Relaxed structures from a DFT study of the aqueous cleavage of the Si-Cl bond of Si(OSiH3)2(OH)-Cl (a cluster model of SiO2 with leftover Cl) by water (helped by HF); 3 further explicit waters

They can include metastable forms and fragments. Learned potentials proposed many of the starting structures.

The reactants' complex (1 Cl, 1 F, 16 H, 7 O and 3 Si atoms, singlet), relaxed in B3LYP-D4 in a continuum of water:
28
pbc="F F F"
O 1.011 0.4 -1.477
Si -0.568 0.706 -1.363
O -1.377 -0.663 -1.578
Si -2.348 -1.888 -1.038
O -0.938 1.386 0.07
Si -1.719 2.709 0.73
Cl -1.155 2.032 -2.841
O 0.759 -2.639 1.265
F 2.422 0.924 2.273
O 2.766 1.86 -0.246
O 1.813 -2.251 -1.213
O 0.312 -0.185 2.152
H 1.69 1.003 -1.026
H -1.615 -3.164 -1.191
H -3.578 -1.903 -1.86
H -2.683 -1.656 0.385
H -1.622 2.555 2.196
H -3.132 2.709 0.29
H -1.04 3.945 0.284
H -0.014 -3.221 1.217
H 0.436 -1.119 1.807
H 2.689 1.593 0.699
H 2.551 2.806 -0.263
H 1.5 0.427 2.224
H 1.395 -2.763 -1.922
H 1.553 -1.318 -1.385
H -0.211 0.287 1.476
H 1.103 -2.573 0.337

The products' complex (1 Cl, 1 F, 16 H, 7 O and 3 Si atoms, singlet), relaxed in B3LYP-D4 in a continuum of water:
28
pbc="F F F"
O -1.483 -1.082 -0.953
Si -0.946 -0.812 0.575
O -1.094 -2.16 1.446
Si -1.419 -2.919 2.877
O -1.742 0.388 1.3
Si -2.236 1.959 1.405
Cl 2.541 -1.63 -1.554
O 0.611 -0.331 0.422
F 0.294 2.038 -2.662
O 3.741 1.219 -1.062
O 0.121 -0.287 -2.988
O 1.435 2.029 -0.407
H -2.318 -1.549 -1.111
H -0.139 -3.255 3.543
H -2.175 -4.155 2.578
H -2.222 -2.024 3.743
H -1.097 2.803 1.834
H -2.73 2.414 0.084
H -3.323 2.024 2.406
H 0.96 -0.708 -2.659
H 1.244 -0.856 -0.142
H 1.06 1.194 0.013
H 4.385 1.208 -0.335
H 3.513 0.27 -1.227
H 0.214 0.929 -2.838
H -0.572 -0.6 -2.351
H 0.956 2.116 -1.299
H 2.42 1.777 -0.639

An intermediate (1 Cl, 1 F, 16 H, 7 O and 3 Si atoms, singlet), relaxed in B3LYP-D4 in a continuum of water:
28
pbc="F F F"
O -1.809 0.114 -0.259
Si -0.44 0.411 -1.154
O -0.02 -0.639 -2.33
Si 1.249 -1.561 -2.837
O 0.488 1.717 -0.844
Si 0.663 3.328 -1.148
Cl -1.751 1.627 -2.679
O 0.987 0.771 2.373
F -1.682 -2.289 2.982
O -1.691 0.046 2.468
O 0.551 -0.529 0.091
O -0.282 -2.884 0.725
H -2.622 0.483 -0.636
H 2.517 -0.805 -2.701
H 1.331 -2.809 -2.041
H 1.015 -1.896 -4.26
H -0.546 4.082 -0.747
H 1.811 3.777 -0.324
H 0.966 3.571 -2.577
H -0.772 0.376 2.597
H 1.627 0.389 2.995
H -1.694 -1.262 2.781
H 1.236 1.706 2.284
H -1.821 0.09 1.487
H 0.787 -0.041 0.93
H 0.237 -1.466 0.349
H -0.772 -2.8 1.574
H 0.44 -3.508 0.901
